Relaxed structures: Fm-3m Cu(100) on Fm-3m Ir(100)

5 cells of Cu(100) on 4 of Ir(100), with [031] along [011]; the film is strained by −4.0% and −4.0% in the plane and +4.7% along its normal. The learned potential PET-MAD placed the film on the substrate, for up to three pairs of terminations. DFT then relaxed up to 6 Å on each side of the interface, with the rest of the substrate held and the rest of the film rigid, and the same atoms of each slab alone.

The interface (Cu35Ir28), relaxed in r2SCAN+rVV10:
63
Lattice="5.4201 0 0 0 5.4201 0 0 0 38.4" pbc="T T F"
Ir 0.005 2.704 6.896
Ir 2.715 2.704 6.896
Ir 0.005 5.414 6.896
Ir 2.715 5.414 6.896
Ir 1.358 1.351 8.721
Ir 4.068 1.351 8.721
Ir 1.358 4.062 8.721
Ir 4.068 4.062 8.721
Ir 0.001 2.709 10.649
Ir 2.711 2.709 10.649
Ir 0.001 5.419 10.649
Ir 2.711 5.419 10.649
Ir 1.355 1.355 12.58
Ir 4.065 1.355 12.58
Ir 1.355 4.065 12.58
Ir 4.065 4.065 12.58
Ir 5.414 0.005 14.492
Ir 0.007 2.716 14.492
Ir 2.716 2.704 14.491
Ir 2.705 5.413 14.491
Ir 1.358 1.356 16.428
Ir 4.065 1.351 16.428
Ir 1.355 4.067 16.428
Ir 4.062 4.061 16.439
Ir 2.745 0.032 18.284
Ir 2.677 2.743 18.279
Ir 5.389 2.678 18.268
Ir 0.031 5.389 18.27
Cu 1.351 1.284 20.208
Cu 4.535 0.173 20.525
Cu 3.611 2.321 20.499
Cu 0.284 3.507 20.536
Cu 2.43 4.434 20.497
Cu 2.962 0.715 22.332
Cu 5.173 1.8 22.336
Cu 1.905 2.864 22.331
Cu 0.818 5.076 22.338
Cu 4.064 3.965 22.374
Cu 4.609 0.177 24.208
Cu 1.359 1.259 24.215
Cu 3.527 2.337 24.209
Cu 0.279 3.427 24.208
Cu 2.438 4.509 24.21
Cu 2.984 0.716 26.074
Cu 5.152 1.8 26.074
Cu 1.9 2.884 26.074
Cu 4.068 3.968 26.074
Cu 0.816 5.052 26.074
Cu 4.611 0.174 27.919
Cu 1.359 1.258 27.919
Cu 3.527 2.342 27.919
Cu 0.275 3.426 27.919
Cu 2.442 4.511 27.919
Cu 2.983 0.715 29.774
Cu 5.151 1.799 29.774
Cu 1.899 2.883 29.774
Cu 4.067 3.967 29.774
Cu 0.815 5.051 29.774
Cu 4.609 0.173 31.587
Cu 1.357 1.257 31.587
Cu 3.525 2.341 31.587
Cu 0.272 3.425 31.587
Cu 2.441 4.509 31.587

The strained slab of Fm-3m Cu(100) alone (Cu35), relaxed in r2SCAN+rVV10:
35
Lattice="5.4201 0 0 0 5.4201 0 0 0 25.6" pbc="T T F"
Cu 4.613 0.172 7.234
Cu 1.361 1.256 7.234
Cu 3.529 2.341 7.234
Cu 0.277 3.425 7.234
Cu 2.445 4.509 7.234
Cu 2.987 0.715 9.063
Cu 5.155 1.798 9.063
Cu 1.903 2.883 9.063
Cu 4.071 3.967 9.063
Cu 0.819 5.051 9.063
Cu 4.613 0.172 10.934
Cu 1.361 1.256 10.934
Cu 3.529 2.34 10.934
Cu 0.277 3.424 10.934
Cu 2.445 4.509 10.934
Cu 2.987 0.714 12.801
Cu 5.156 1.798 12.801
Cu 1.903 2.882 12.801
Cu 4.072 3.966 12.801
Cu 0.82 5.051 12.801
Cu 4.614 0.173 14.646
Cu 1.362 1.257 14.646
Cu 3.53 2.341 14.646
Cu 0.278 3.425 14.646
Cu 2.446 4.509 14.646
Cu 2.986 0.713 16.501
Cu 5.154 1.797 16.501
Cu 1.902 2.881 16.501
Cu 4.07 3.965 16.501
Cu 0.818 5.05 16.501
Cu 4.612 0.171 18.314
Cu 1.36 1.255 18.314
Cu 3.528 2.339 18.314
Cu 0.276 3.423 18.314
Cu 2.444 4.507 18.314
